Relaxed structures: Pnma SrZrO3(001) on Pnma CaZrO3(001)

1 cell of SrZrO3(001) on 1 of CaZrO3(001), with [100] along [100]; the film is strained by −1.0% and −2.5% in the plane and +1.4% along its normal. The learned potential PET-MAD placed the film on the substrate, for up to three pairs of terminations. DFT then relaxed up to 6 Å on each side of the interface, with the rest of the substrate held and the rest of the film rigid, and the same atoms of each slab alone.

The interface (14 Ca, 84 O, 14 Sr and 28 Zr atoms), relaxed in r2SCAN+rVV10:
140
Lattice="5.7655 0 0 0 7.9986 0 0 0 53.76" pbc="T T F"
O 2.029 0.068 7.458
O 2.03 3.935 7.46
O 5.543 6.001 7.649
Ca 3.173 6.002 7.967
Ca 3.115 2.001 8.18
O 5.495 2.001 8.247
Zr 0.277 4.067 8.286
Zr 0.278 7.933 8.285
O 4.092 4.366 9.388
O 4.093 7.634 9.389
O 1.03 4.343 10.091
O 1.03 7.654 10.09
O 2.599 2 10.413
Zr 2.924 0.001 11.02
Zr 2.924 3.998 11.02
Ca 5.446 5.999 11.003
Ca 0.325 2 11.177
O 3.122 5.999 11.633
O 4.588 0.486 12.175
O 4.587 3.514 12.175
O 1.732 0.454 12.739
O 1.732 3.545 12.739
O 0.239 5.999 13.239
Zr 0 0 13.836
Ca 3.185 2 13.761
Zr 0 3.999 13.836
Ca 2.581 5.999 13.911
O 5.527 2 14.433
O 4.034 4.454 14.932
O 4.034 7.544 14.932
O 1.151 4.454 15.525
O 1.151 7.544 15.525
O 2.644 2 16.024
Ca 5.464 5.999 16.547
Zr 2.883 0 16.622
Zr 2.883 3.999 16.622
Ca 0.302 2 16.697
O 3.122 5.999 17.219
O 4.615 0.454 17.718
O 4.615 3.545 17.718
O 1.732 0.454 18.311
O 1.732 3.545 18.311
O 0.239 5.999 18.811
Ca 3.185 2 19.333
Zr 0 0 19.408
Zr 0 3.999 19.408
Ca 2.581 5.999 19.483
O 5.527 2 20.005
O 4.034 4.454 20.504
O 4.034 7.544 20.504
O 1.15 4.462 21.094
O 1.152 7.535 21.093
O 2.641 2 21.584
Ca 5.458 6 22.11
Zr 2.88 -0.001 22.189
Zr 2.88 4.001 22.189
Ca 0.301 2.002 22.264
O 3.122 5.999 22.809
O 4.626 0.435 23.263
O 4.624 3.565 23.265
O 1.746 0.469 23.874
O 1.743 3.529 23.872
O 0.259 6 24.375
Zr 0.007 0.001 24.947
Ca 3.169 2.001 24.934
Zr 0.006 4.002 24.947
Ca 2.62 6.003 25.082
O 5.518 2.001 25.481
O 4.074 4.427 26.128
O 4.074 7.575 26.128
O 1.201 4.374 26.62
O 1.201 7.626 26.62
O 2.788 2.001 27.249
Zr 2.876 0.001 27.804
Zr 2.876 4.002 27.803
Sr 5.56 6 27.829
Sr 0.179 2.001 27.893
O 2.983 6.001 28.318
O 4.505 0.333 29.096
O 4.505 3.67 29.096
O 1.633 0.367 29.464
O 1.633 3.636 29.464
O 0.125 6.001 30.275
Zr 0.011 0.004 30.746
Sr 3.056 2.001 30.721
Zr 0.011 3.999 30.745
Sr 2.734 6.001 30.779
O 5.656 2.002 31.23
O 4.151 4.34 32.026
O 4.151 7.661 32.026
O 1.265 4.337 32.391
O 1.265 7.665 32.391
O 2.789 2.001 33.192
Sr 5.618 6.001 33.64
Zr 2.894 0.002 33.671
Sr 0.169 2.002 33.701
Zr 2.894 4 33.67
O 2.998 6.001 34.149
O 4.523 0.337 34.951
O 4.521 3.666 34.951
O 1.64 0.338 35.322
O 1.639 3.666 35.321
O 0.116 6.001 36.122
Zr 0.011 0.002 36.601
Sr 3.053 2.002 36.57
Zr 0.011 4.001 36.601
Sr 2.735 6.001 36.631
O 5.671 2.001 37.079
O 4.149 4.339 37.881
O 4.148 7.663 37.881
O 1.265 4.337 38.251
O 1.265 7.665 38.251
O 2.789 2.001 39.052
Zr 2.894 0.002 39.531
Zr 2.894 4 39.531
Sr 5.618 6.001 39.5
Sr 0.169 2.002 39.561
O 2.998 6.001 40.009
O 4.523 0.337 40.811
O 4.521 3.666 40.811
O 1.64 0.338 41.182
O 1.639 3.666 41.181
O 0.12 6.002 42.013
Sr 2.72 6.003 42.442
Zr 0.047 0.01 42.482
Sr 3.049 2.003 42.451
Zr 0.047 3.995 42.481
O 5.572 2.002 42.955
O 4.051 4.301 43.634
O 4.053 7.697 43.638
O 1.28 4.21 44.116
O 1.282 7.794 44.115
Sr 0.192 2.005 45.417
O 2.699 2.004 45.412
Zr 3.146 4.063 45.378
Zr 3.146 7.943 45.379
Sr 0.164 6.005 45.549
O 2.634 6.003 45.919
O 4.828 0.054 46.314
O 4.827 3.954 46.313

The strained slab of Pnma SrZrO3(001) alone (42 O, 14 Sr and 14 Zr atoms), relaxed in r2SCAN+rVV10:
70
Lattice="5.7655 0 0 0 7.9986 0 0 0 33.6" pbc="T T F"
O 0.958 4.046 7.091
O 0.958 7.958 7.091
O 3.166 2.002 7.48
Sr 5.617 2.003 7.858
Zr 2.641 0.065 8.021
Zr 2.641 3.94 8.021
O 3.073 6.002 7.992
Sr 5.589 6.002 7.979
O 4.495 0.197 9.296
O 4.495 3.808 9.296
O 1.733 0.32 9.762
O 1.733 3.684 9.762
O 0.238 6.002 10.431
Zr 5.752 4.013 10.924
Sr 2.757 6.001 10.939
Zr 5.752 7.99 10.924
Sr 3.08 2.002 10.951
O 5.662 2.002 11.385
O 4.167 4.361 12.228
O 4.167 7.642 12.227
O 1.268 4.338 12.589
O 1.268 7.665 12.589
O 2.792 2.002 13.39
Sr 5.62 6.001 13.838
Zr 2.897 0.003 13.869
Sr 0.172 2.002 13.899
Zr 2.897 4.001 13.868
O 3.001 6.001 14.347
O 4.526 0.338 15.149
O 4.524 3.666 15.149
O 1.643 0.338 15.52
O 1.642 3.666 15.519
O 0.119 6.001 16.32
Zr 0.014 0.002 16.799
Sr 3.055 2.002 16.768
Zr 0.014 4.001 16.799
Sr 2.738 6.001 16.829
O 5.674 2.002 17.277
O 4.152 4.339 18.079
O 4.151 7.664 18.079
O 1.268 4.338 18.45
O 1.268 7.665 18.45
O 2.792 2.002 19.25
Zr 2.897 0.003 19.729
Zr 2.897 4.001 19.729
Sr 5.62 6.001 19.699
Sr 0.172 2.002 19.759
O 3.001 6.001 20.207
O 4.526 0.338 21.009
O 4.524 3.666 21.009
O 1.643 0.338 21.38
O 1.642 3.666 21.379
O 0.123 6.002 22.211
Sr 3.051 2.004 22.649
Sr 2.722 6.003 22.64
Zr 0.05 0.011 22.68
Zr 0.05 3.995 22.68
O 5.575 2.003 23.153
O 4.053 4.302 23.832
O 4.056 7.697 23.836
O 1.283 4.21 24.314
O 1.285 7.795 24.313
Sr 0.195 2.006 25.616
O 2.702 2.004 25.61
Zr 3.148 4.063 25.576
Zr 3.148 7.944 25.577
Sr 0.167 6.005 25.747
O 2.636 6.004 26.117
O 4.831 0.054 26.512
O 4.83 3.954 26.511

The interface (14 Ca, 84 O, 14 Sr and 28 Zr atoms), relaxed in r2SCAN+rVV10:
140
Lattice="5.7655 0 0 0 7.9986 0 0 0 53.76" pbc="T T F"
O 2.029 0.068 7.353
O 2.03 3.935 7.356
O 5.543 6.001 7.544
Ca 3.173 6.002 7.862
Ca 3.115 2.001 8.076
O 5.495 2.001 8.142
Zr 0.277 4.067 8.182
Zr 0.278 7.933 8.181
O 4.092 4.366 9.284
O 4.093 7.634 9.285
O 1.03 4.343 9.987
O 1.03 7.654 9.986
O 2.599 2 10.309
Zr 2.924 0.001 10.915
Zr 2.924 3.998 10.916
Ca 5.446 5.999 10.899
Ca 0.325 2 11.073
O 3.122 5.999 11.528
O 4.588 0.486 12.07
O 4.587 3.514 12.071
O 1.732 0.454 12.635
O 1.732 3.545 12.635
O 0.239 5.999 13.134
Zr 0 0 13.732
Ca 3.185 2 13.656
Zr 0 3.999 13.732
Ca 2.581 5.999 13.806
O 5.527 2 14.329
O 4.034 4.454 14.828
O 4.034 7.544 14.828
O 1.151 4.454 15.421
O 1.151 7.544 15.421
O 2.644 2 15.92
Ca 5.464 5.999 16.442
Zr 2.883 0 16.517
Zr 2.883 3.999 16.517
Ca 0.302 2 16.593
O 3.122 5.999 17.115
O 4.615 0.454 17.614
O 4.615 3.545 17.614
O 1.732 0.454 18.207
O 1.732 3.545 18.207
O 0.239 5.999 18.706
Ca 3.185 2 19.229
Zr 0 0 19.303
Zr 0 3.999 19.303
Ca 2.581 5.999 19.378
O 5.527 2 19.901
O 4.034 4.454 20.4
O 4.034 7.544 20.4
O 1.165 4.484 20.95
O 1.139 7.563 21.015
O 2.647 1.983 21.468
Ca 5.46 5.98 21.973
Zr 2.883 0.019 22.069
Zr 2.84 3.992 22.093
Ca 0.273 1.97 22.19
O 3.125 5.994 22.598
O 4.572 3.462 23.153
O 4.592 0.358 23.339
O 1.541 3.459 23.67
O 1.756 0.452 23.8
O 0.256 5.96 24.202
Ca 3.09 2.189 24.8
Ca 2.851 6.23 24.825
Zr 5.616 4.096 24.871
Zr 0.094 7.976 24.946
O 3.745 4.338 25.523
O 5.354 1.927 25.729
O 4.543 7.085 26.276
O 1.528 7.176 26.369
O 2.171 2.179 26.849
O 0.413 4.445 26.989
Zr 0.389 2.352 27.722
Zr 0.203 6.435 27.749
Sr 3.021 4.343 27.809
Sr 3.207 0.336 27.875
O 0.106 0.449 28.351
O 4.462 2.79 29.057
O 4.437 6.042 29.095
O 1.573 6.103 29.288
O 1.506 2.806 29.451
O 3.026 0.43 30.292
Zr 3.159 2.448 30.685
Sr 0.118 4.434 30.675
Zr 3.145 6.419 30.717
Sr 0.415 0.471 30.77
O 3.219 4.437 31.202
O 4.76 2.115 31.993
O 4.765 6.765 31.98
O 1.885 2.099 32.35
O 1.884 6.77 32.35
O 0.361 4.434 33.151
Sr 3.298 0.435 33.599
Zr 0.256 2.435 33.63
Zr 0.256 6.433 33.629
Sr 2.98 4.434 33.66
O 0.152 0.435 34.108
O 4.393 2.77 34.91
O 4.394 6.099 34.91
O 1.51 2.771 35.28
O 1.511 6.098 35.279
O 3.034 0.435 36.081
Sr 0.097 4.434 36.529
Sr 0.415 0.435 36.59
Zr 3.139 2.435 36.56
Zr 3.139 6.433 36.56
O 3.244 4.434 37.038
O 4.768 2.098 37.84
O 4.766 6.771 37.84
O 1.885 2.099 38.21
O 1.884 6.77 38.21
O 0.361 4.434 39.011
Sr 3.298 0.435 39.459
Zr 0.256 2.435 39.49
Sr 2.98 4.434 39.52
Zr 0.256 6.433 39.489
O 0.152 0.435 39.968
O 4.393 2.77 40.77
O 4.394 6.099 40.77
O 1.51 2.771 41.141
O 1.511 6.098 41.14
O 3.121 0.442 41.935
Sr 0.334 0.397 42.407
Zr 3.092 2.43 42.434
Sr 0.128 4.439 42.446
Zr 3.164 6.439 42.42
O 3.207 4.435 42.879
O 4.875 2.191 43.579
O 1.664 6.854 43.802
O 4.602 6.673 43.92
O 1.927 2.145 44.15
O 0.349 4.435 45.193
Zr 0.044 2.378 45.317
Sr 3.124 4.41 45.345
Zr 0.576 6.493 45.392
Sr 3.247 0.393 45.471
O 0.149 0.41 45.871
O 4.152 2.534 46.31
O 2.223 6.368 46.413

The strained slab of Pnma SrZrO3(001) alone (42 O, 14 Sr and 14 Zr atoms), relaxed in r2SCAN+rVV10:
70
Lattice="5.7655 0 0 0 7.9986 0 0 0 33.6" pbc="T T F"
O 2.192 2.394 7.021
O 2.192 6.48 7.021
O 5.749 4.437 7.409
Sr 3.299 4.437 7.789
O 0.077 0.438 7.92
Sr 3.327 0.438 7.909
Zr 0.509 2.499 7.95
Zr 0.509 6.374 7.949
O 4.42 2.631 9.225
O 4.421 6.242 9.226
O 1.416 2.754 9.691
O 1.417 6.117 9.69
O 2.911 0.437 10.36
Sr 0.392 0.437 10.867
Zr 3.163 2.426 10.853
Sr 0.069 4.437 10.88
Zr 3.163 6.447 10.853
O 3.253 4.436 11.313
O 4.748 2.077 12.156
O 4.748 6.795 12.157
O 1.881 2.101 12.518
O 1.881 6.772 12.518
O 0.357 4.436 13.319
Sr 3.294 0.437 13.767
Zr 0.252 2.437 13.798
Sr 2.977 4.436 13.828
Zr 0.252 6.435 13.797
O 0.148 0.436 14.276
O 4.389 2.772 15.078
O 4.39 6.1 15.078
O 1.506 2.772 15.449
O 1.507 6.1 15.448
O 3.03 0.436 16.249
Zr 3.135 2.436 16.728
Sr 0.094 4.436 16.697
Zr 3.135 6.435 16.728
Sr 0.411 0.437 16.758
O 3.241 4.436 17.206
O 4.764 2.099 18.009
O 4.763 6.773 18.008
O 1.881 2.101 18.378
O 1.881 6.772 18.378
O 0.357 4.436 19.179
Sr 3.294 0.437 19.628
Zr 0.252 2.437 19.658
Sr 2.977 4.436 19.689
Zr 0.252 6.435 19.658
O 0.148 0.436 20.136
O 4.389 2.772 20.938
O 4.39 6.1 20.938
O 1.506 2.772 21.309
O 1.507 6.1 21.308
O 3.118 0.444 22.103
Sr 0.331 0.398 22.576
Zr 3.089 2.432 22.602
Sr 0.124 4.441 22.614
Zr 3.161 6.441 22.588
O 3.204 4.436 23.047
O 4.871 2.193 23.747
O 1.66 6.855 23.97
O 4.599 6.675 24.089
O 1.923 2.146 24.318
O 0.345 4.436 25.361
Zr 0.041 2.379 25.485
Sr 3.12 4.411 25.514
Sr 3.244 0.394 25.639
Zr 0.573 6.495 25.56
O 0.145 0.412 26.039
O 4.148 2.535 26.479
O 2.22 6.369 26.581
